Relaxed structures: ZnWN2

The amount of Si in ZnWN2 was varied, by putting it in place of one N atom (6-fold site) in cells of 32 and 8 atoms. In each cell the atoms and the lattice relaxed.

Si substituting for N (6-fold site) in ZnWN2 (P63mc), 6.25% Si, relaxed in r2SCAN (VASP):
{"group": "P3m1", "cell": {"a": 5.936, "c": 11.582}, "sites": [["N", "1a", 0, 0, 0.8378], ["N", "1c", "2/3", "1/3", 0.115], ["N", "1c", "2/3", "1/3", 0.3354], ["N", "3d", 0.0048, 0.5024, 0.6236], ["N", "3d", 0.1663, 0.3326, 0.1132], ["N", "3d", 0.1688, 0.3376, 0.3305], ["N", "3d", 0.5045, 0.0089, 0.8393], ["Si", "1a", 0, 0, 0.5919], ["W", "1a", 0, 0, 0.2297], ["W", "1c", "2/3", "1/3", 0.7336], ["W", "3d", 0, 0.5, 0.2283], ["W", "3d", 0.1699, 0.3398, 0.7361], ["Zn", "1a", 0, 0, 0.0001], ["Zn", "1c", "2/3", "1/3", 0.503], ["Zn", "3d", 0.1896, 0.3792, 0.4949], ["Zn", "3d", 0.5011, 0.0023, 0.0012]]}

Si substituting for N (6-fold site) in ZnWN2 (P63mc), 6.25% Si, relaxed in PBEsol (VASP):
{"group": "P3m1", "cell": {"a": 5.904, "c": 11.569}, "sites": [["N", "1a", 0, 0, 0.8376], ["N", "1c", "2/3", "1/3", 0.1158], ["N", "1c", "2/3", "1/3", 0.335], ["N", "3d", 0.005, 0.5025, 0.6249], ["N", "3d", 0.1663, 0.3326, 0.114], ["N", "3d", 0.1686, 0.3371, 0.33], ["N", "3d", 0.5044, 0.0087, 0.8395], ["Si", "1a", 0, 0, 0.5907], ["W", "1a", 0, 0, 0.2294], ["W", "1c", "2/3", "1/3", 0.7334], ["W", "3d", 0.1699, 0.3397, 0.7363], ["W", "3d", 0.5, 0, 0.2281], ["Zn", "1a", 0, 0, 0.9996], ["Zn", "1c", "2/3", "1/3", 0.5026], ["Zn", "3d", 0.1905, 0.3811, 0.4942], ["Zn", "3d", 0.501, 0.002, 0.001]]}

Si substituting for N (6-fold site) in ZnWN2 (P63mc), 25% Si, relaxed in r2SCAN (VASP):
8
Lattice="2.9144 0 0 -1.4572 2.524 0 0 0 12.8521" pbc="T T T"
Zn 0 1.683 0.152
N 1.457 0.841 1.454
W 0 1.683 2.8
N 1.457 0.841 4.016
Zn 1.457 0.841 5.922
Si 0 1.683 7.861
W 1.457 0.841 9.889
N 0 1.683 11.114

Si substituting for N (6-fold site) in ZnWN2 (P63mc), 25% Si, relaxed in PBEsol (VASP):
8
Lattice="2.8984 0 0 -1.4492 2.5101 0 0 0 12.8576" pbc="T T T"
Zn 0 1.673 0.15
N 1.449 0.837 1.464
W 0 1.673 2.797
N 1.449 0.837 4.012
Zn 1.449 0.837 5.914
Si 0 1.673 7.868
W 1.449 0.837 9.901
N 0 1.673 11.123
